Relaxed structures: amorphous Hf60Si40 oxide

A learned potential made each cell by melting and quenching, and DFT then relaxed it at 0 K.

A cell of the glass, with its volume free (Hf20O66Si13), relaxed in r2SCAN+rVV10:
99
Lattice="11.0792 0 0 0 11.0792 0 0 0 11.0792" pbc="T T T"
Si 8.608 0.495 0.054
O 7.691 1.864 0.131
Si 6.506 5.576 0.089
Hf 5.895 2.462 0.304
O 3.429 2.72 0.352
O 7.803 10.196 0.494
Hf 9.418 6.007 0.634
O 7.142 6.961 0.589
O 0.275 9.158 0.74
O 2.674 7.049 1.047
O 6.014 4.486 1.218
O 0.051 6.743 1.535
O 9.348 0.862 1.562
Hf 7.495 8.689 1.673
O 8.977 4.682 2.04
O 8.982 7.435 2.045
Hf 3.129 2.275 2.333
O 5.204 2.291 2.308
Hf 10.666 8.421 2.65
Si 2.534 7.085 2.66
O 3.033 0.411 2.79
Si 9.652 0.052 2.862
O 8.942 9.685 2.854
O 6.059 8.537 2.981
O 1.71 8.468 3.066
O 0.151 10.787 3.225
O 1.708 5.847 3.275
Hf 5.648 3.953 3.402
O 1.413 2.673 3.451
O 3.929 7.101 3.463
Si 8.756 4.242 3.558
O 3.642 3.827 3.653
O 7.485 3.231 3.765
O 6.145 5.909 3.772
Si 5.429 7.416 3.941
Hf 2.174 10.257 3.988
O 9.272 0.955 4.151
O 10.043 3.51 4.222
Hf 1.917 4.454 4.589
O 10.449 8.229 4.624
O 8.597 5.436 4.715
Hf 0.076 1.776 4.761
O 3.748 9.561 4.828
O 6.608 10.838 5.123
O 1.542 0.493 5.486
O 5.795 7.641 5.526
O 5.618 4.037 5.648
O 0.138 5.949 5.617
Hf 7.952 1.003 5.735
O 0.703 3.356 5.921
Hf 6.802 5.627 5.865
Si 10.992 7.538 5.96
Hf 10.056 4.473 6.174
Hf 5.149 10.012 6.159
O 2.618 5.321 6.269
O 9.9 1.687 6.444
O 1.303 8.235 6.392
O 4.588 0.877 6.534
O 3.084 2.815 6.695
O 8.156 4.42 6.88
O 7.056 2.135 7.118
O 8.517 10.674 7.097
O 9.957 7.564 7.249
Hf 2.561 0.764 7.281
Hf 5.132 2.609 7.438
Si 2.712 4.224 7.433
O 3.241 9.966 7.482
O 6.369 5.815 7.834
Hf 2.446 8.191 8.006
O 6.041 9.932 7.955
O 4.163 4.505 8.193
O 10.264 4.917 8.174
O 4.087 7.161 8.197
Hf 9.93 0.725 8.311
O 0.913 0.591 8.433
Si 7.559 10.069 8.364
O 1.609 4.052 8.598
Si 4.972 5.906 8.613
Hf 7.935 3.7 8.736
Si 9.676 8.234 8.726
O 8.092 8.59 8.751
O 10.528 9.624 8.796
O 3.586 1.676 8.876
O 9.379 2.508 8.941
O 1.297 6.576 8.935
Si 0.483 5.131 9.091
O 6.056 3.079 9.327
O 8.084 0.15 9.384
O 1.919 8.862 9.805
O 9.971 7.372 10.083
O 5.245 5.831 10.199
Hf 0.737 10.451 10.344
O 7.874 4.953 10.417
O 10.16 0.52 10.457
Si 3.495 1.356 10.471
O 0.124 5.201 10.677
O 2.244 0.481 10.944
O 4.962 0.799 10.882
Hf 1.071 7.308 10.963
